Relaxed crystal structures

BaZnSb2O5 (P4mm), relaxed in r2SCAN:
{"group": "P4mm", "cell": {"a": 3.731, "c": 10.4}, "sites": [["Ba", "1a", 0, 0, 0], ["Zn", "1b", 0.5, 0.5, 0.2595], ["Sb", "1a", 0, 0, 0.4552], ["Sb", "1b", 0.5, 0.5, 0.7253], ["O", "1b", 0.5, 0.5, 0.0835], ["O", "2c", 0.5, 0, 0.3604], ["O", "2c", 0.5, 0, 0.8059]]}

BaZnSb2O5 (I-4c2), relaxed in r2SCAN:
{"group": "I-4c2", "cell": {"a": 8.981, "c": 17.379}, "sites": [["Ba", "8h", 0.1689, 0.6689, 0], ["Zn", "8f", 0, 0, 0.1051], ["Sb", "16i", 0.1236, 0.3405, 0.1614], ["O", "16i", 0.0793, 0.2025, 0.078], ["O", "16i", 0.304, 0.4101, 0.1163], ["O", "8g", 0, 0.5, 0.1115]]}

BaZnSb2O5 (C2/c), relaxed in r2SCAN:
{"group": "C2/c", "cell": {"a": 7.02, "b": 14.472, "c": 7.825, "beta": 122.66}, "sites": [["Ba", "4e", 0, 0.4203, 0.25], ["Zn", "4e", 0, 0.9771, 0.25], ["Sb", "8f", 0.1865, 0.1645, 0.1602], ["O", "4e", 0, 0.2264, 0.25], ["O", "8f", 0.2736, 0.0554, 0.3358], ["O", "8f", 0.0528, 0.8934, 0.0823]]}

BaZnSb2O5 (Pbcm), relaxed in r2SCAN:
{"group": "Pbcm", "cell": {"a": 7.898, "b": 7.878, "c": 11.616}, "sites": [["Ba", "4d", 0.8728, 0.0217, 0.25], ["Zn", "4c", 0.9662, 0.25, 0], ["Sb", "8e", 0.2988, 0.056, 0.1077], ["O", "8e", 0.1157, 0.2173, 0.1307], ["O", "8e", 0.1961, 0.934, 0.9847], ["O", "4d", 0.2244, 0.919, 0.25]]}

BaZnSb2O5 (C2/c), relaxed in r2SCAN:
{"group": "C2/c", "cell": {"a": 7.039, "b": 15.897, "c": 5.747, "beta": 91.95}, "sites": [["Ba", "4e", 0, 0.7223, 0.25], ["Zn", "4e", 0, 0.1205, 0.25], ["Sb", "8f", 0.2519, 0.9296, 0.2834], ["O", "4e", 0, 0.9892, 0.25], ["O", "8f", 0.2285, 0.857, 0.0163], ["O", "8f", 0.1813, 0.8459, 0.5131]]}

BaZnSb2O5 (P21/c), relaxed in r2SCAN:
{"group": "P2_1/c", "cell": {"a": 7.777, "b": 8.076, "c": 12.812, "beta": 113.93}, "sites": [["Ba", "4e", 1.012, 0.7468, 0.4503], ["Zn", "4e", 0.0781, -0.0085, 0.2663], ["Sb", "4e", 0.6829, 0.1648, 0.2516], ["Sb", "4e", 0.6898, 0.8079, 0.0931], ["O", "4e", 0.9178, 0.0503, 0.3504], ["O", "4e", 0.9155, 0.934, 0.1051], ["O", "4e", 0.7898, 0.6932, 0.2391], ["O", "4e", 0.776, 0.2973, 0.1593], ["O", "4e", 0.5661, -0.0111, 0.1388]]}

BaZnAs2O5 (C2/c), relaxed in r2SCAN:
{"group": "C2/c", "cell": {"a": 6.811, "b": 14.143, "c": 7.592, "beta": 122.09}, "sites": [["Ba", "4e", 0, 0.4112, 0.25], ["Zn", "4e", 0, 0.9765, 0.25], ["As", "8f", 0.1815, 0.1581, 0.1652], ["O", "4e", 0, 0.214, 0.25], ["O", "8f", 0.2764, 0.0564, 0.3288], ["O", "8f", 0.0365, 0.8924, 0.0652]]}

BaZnAs2O5 (Cmcm), relaxed in r2SCAN:
{"group": "Cmcm", "cell": {"a": 6.912, "b": 15.451, "c": 5.564}, "sites": [["Ba", "4c", 0, 0.2188, 0.25], ["Zn", "4c", 0, 0.6131, 0.25], ["As", "8g", 0.2398, 0.4258, 0.25], ["O", "4c", 0, 0.4807, 0.25], ["O", "16h", 0.2045, 0.3546, 0.0084]]}

BaZnSb2O5 (Pnma), relaxed in r2SCAN:
{"group": "Pnma", "cell": {"a": 15.816, "b": 5.767, "c": 7.007}, "sites": [["Ba", "4c", 0.2206, 0.25, 0.0396], ["Zn", "4c", 0.1196, 0.25, 0.543], ["Sb", "4c", 0.415, 0.25, 0.7686], ["Sb", "4c", 0.4441, 0.25, 0.2703], ["O", "4c", 0.489, 0.25, 0.9971], ["O", "8d", 0.137, 0, 0.7495], ["O", "8d", 0.1582, 0.0029, 0.3439]]}

BaZnSb2O5 (P-1), relaxed in r2SCAN:
{"group": "P-1", "cell": {"a": 6.048, "b": 7.209, "c": 7.738, "alpha": 77.79, "beta": 85.62, "gamma": 75.86}, "sites": [["Ba", "2i", 0.2262, 0.1866, 0.3384], ["Zn", "2i", 0.3834, 0.6856, 0.3974], ["Sb", "2i", 0.141, 0.1751, 0.8149], ["Sb", "2i", 0.2921, 0.5988, 0.8695], ["O", "2i", 0.0747, 0.461, 0.7649], ["O", "2i", 0.0744, 0.8387, 0.3617], ["O", "2i", 0.4123, 0.1304, 0.6576], ["O", "2i", 0.4166, 0.3447, 0.0174], ["O", "2i", 0.4877, 0.5755, 0.6536]]}

BaZnAs2O5 (P-1), relaxed in r2SCAN:
{"group": "P-1", "cell": {"a": 5.809, "b": 7.275, "c": 7.503, "alpha": 77.8, "beta": 83, "gamma": 76.53}, "sites": [["Ba", "2i", 0.2432, 0.1822, 0.3096], ["Zn", "2i", 0.3883, 0.6841, 0.3936], ["As", "2i", 0.1224, 0.1868, 0.7911], ["As", "2i", 0.2724, 0.5497, 0.8598], ["O", "2i", 0.0705, 0.4484, 0.7438], ["O", "2i", 0.0717, 0.8348, 0.3678], ["O", "2i", 0.3922, 0.1352, 0.6525], ["O", "2i", 0.4101, 0.3353, -0.0186], ["O", "2i", 0.4777, 0.5735, 0.6598]]}

BaZnAs2O5 (P3221), relaxed in r2SCAN:
{"group": "P3_221", "cell": {"a": 7.193, "c": 9.442}, "sites": [["Ba", "3a", 0.2883, 0, "2/3"], ["Zn", "3a", 0.7902, 0, "2/3"], ["As", "6c", 0.2174, 0.47, 0.7225], ["O", "3b", 0.4461, 0, "1/6"], ["O", "6c", 0.0297, 0.6437, 0.1697], ["O", "6c", 0.0769, 0.2358, 0.6204]]}
